Relaxed structures: In0.125Al0.1875Ga0.6875As0.5625P0.4375/In0.25Al0.75P on In0.25Al0.75P(001)

Each layer is strained to the substrate's lattice, and an alloy is one quasirandom cell.

Bulk In0.125Al0.1875Ga0.6875As0.5625P0.4375, strained in its (001) plane (3 Al, 9 As, 11 Ga, 2 In and 7 P atoms), relaxed in r2SCAN+rVV10:
32
Lattice="7.8758 0 0 0 7.8758 0 0 0 11.316" pbc="T T T"
Ga 7.841 0.036 0.737
Ga 7.855 3.904 0.75
Al 3.978 3.951 0.791
Ga 3.978 7.857 0.779
P 5.938 0.009 2.128
P 5.93 3.921 2.15
As 1.943 7.874 2.144
As 1.963 3.934 2.167
Ga 5.927 1.949 3.514
Al 5.976 5.917 3.468
Ga 1.95 1.957 3.592
Ga 1.896 5.912 3.552
P 3.954 1.891 4.849
As 3.946 5.99 4.826
P 7.859 1.976 4.935
P 7.865 5.901 4.921
Ga 3.919 0.039 6.291
In 3.959 3.908 6.341
Ga 7.854 3.95 6.297
Ga 0.006 7.87 6.257
P 6.018 4.022 7.748
As 5.911 7.802 7.664
As 1.95 0.018 7.757
As 1.864 3.921 7.847
In 5.961 1.99 9.201
Ga 1.952 5.926 9.222
Al 5.927 5.887 9.15
Ga 1.9 1.949 9.274
As 3.967 5.896 10.619
As 7.85 5.917 10.647
P 0.062 1.964 10.73
As 3.866 1.973 10.708

A superlattice of the two layers (22 Al, 12 As, 17 Ga, 9 In and 36 P atoms), relaxed in r2SCAN:
96
Lattice="7.8758 0 0 0 7.8758 0 0 0 33.6482" pbc="T T T"
Ga 7.794 0.02 0.707
Ga 4.02 0.007 0.779
Al 4.023 3.928 0.812
Ga 7.787 3.917 0.756
As 1.935 0.018 2.087
As 1.949 3.914 2.118
P 5.943 0.008 2.168
P 5.923 3.922 2.219
Ga 1.895 5.912 3.5
Al 5.97 5.921 3.508
Ga 5.931 1.944 3.551
Ga 1.94 1.957 3.574
As 3.922 5.991 4.83
P 3.939 1.89 4.857
P 7.87 1.975 4.95
P 0.008 5.902 4.917
Ga 3.909 0.039 6.3
Ga 7.863 3.953 6.308
Ga 0.016 7.866 6.262
In 3.951 3.91 6.357
As 5.915 7.799 7.664
As 1.946 0.019 7.772
P 6.023 4.022 7.761
As 1.86 3.921 7.874
In 5.969 1.982 9.22
Ga 1.946 5.934 9.24
Al 5.936 5.893 9.165
Ga 1.892 1.942 9.295
As 3.967 5.911 10.62
As 3.862 1.962 10.716
As 7.854 5.931 10.681
P 0.067 1.954 10.771
Ga 7.851 0.036 12.127
Ga 7.868 3.91 12.091
Al 3.97 3.957 12.084
Ga 3.974 7.855 12.121
P 5.907 3.93 13.434
P 5.914 0.012 13.49
As 1.991 3.949 13.5
As 1.972 7.867 13.542
Ga 5.891 1.992 14.829
Al 5.94 5.887 14.79
Ga 1.996 1.989 14.95
Ga 1.943 5.888 14.953
P 7.839 2.066 16.182
P 7.823 5.807 16.207
P 3.988 1.975 16.279
As 4 5.906 16.288
In 7.815 0.01 17.636
Al 7.824 3.925 17.634
Al 3.995 0.049 17.677
Al 3.987 3.893 17.679
P 1.956 3.922 18.893
P 2.057 0.012 18.979
P 5.916 3.917 19.101
P 5.816 0.019 19.191
In 1.971 1.988 20.508
Al 5.9 1.984 20.529
In 1.983 5.884 20.478
Al 5.894 5.891 20.471
P 4.05 5.895 21.933
P 7.766 5.905 21.913
P 4.03 1.977 21.978
P 7.78 1.969 21.971
Al 3.98 3.954 23.276
Al 7.827 3.958 23.278
Al 3.983 7.855 23.279
Al 7.831 7.854 23.28
P 1.976 4.037 24.535
P 1.97 7.776 24.556
P 5.892 3.939 24.668
P 5.906 7.873 24.689
In 1.99 1.98 26.01
Al 5.891 1.981 26.017
Al 1.987 5.892 26
Al 5.894 5.892 26.016
P 7.871 5.809 27.314
P 7.769 2.063 27.409
P 3.95 5.908 27.395
P 4.051 1.964 27.491
Al 3.979 3.958 28.785
Al 7.829 3.96 28.791
In 7.826 7.85 28.805
Al 3.987 7.852 28.797
P 1.97 3.945 30.032
P 2.074 7.868 30.137
P 5.897 3.962 30.223
P 5.8 7.854 30.324
In 1.997 1.998 31.631
Al 5.878 1.99 31.6
Al 5.883 5.886 31.647
In 1.991 5.878 31.654
P 7.761 1.982 33.022
P 4.057 1.99 33.102
P 4.049 5.884 33.128
P 7.766 5.893 33.067
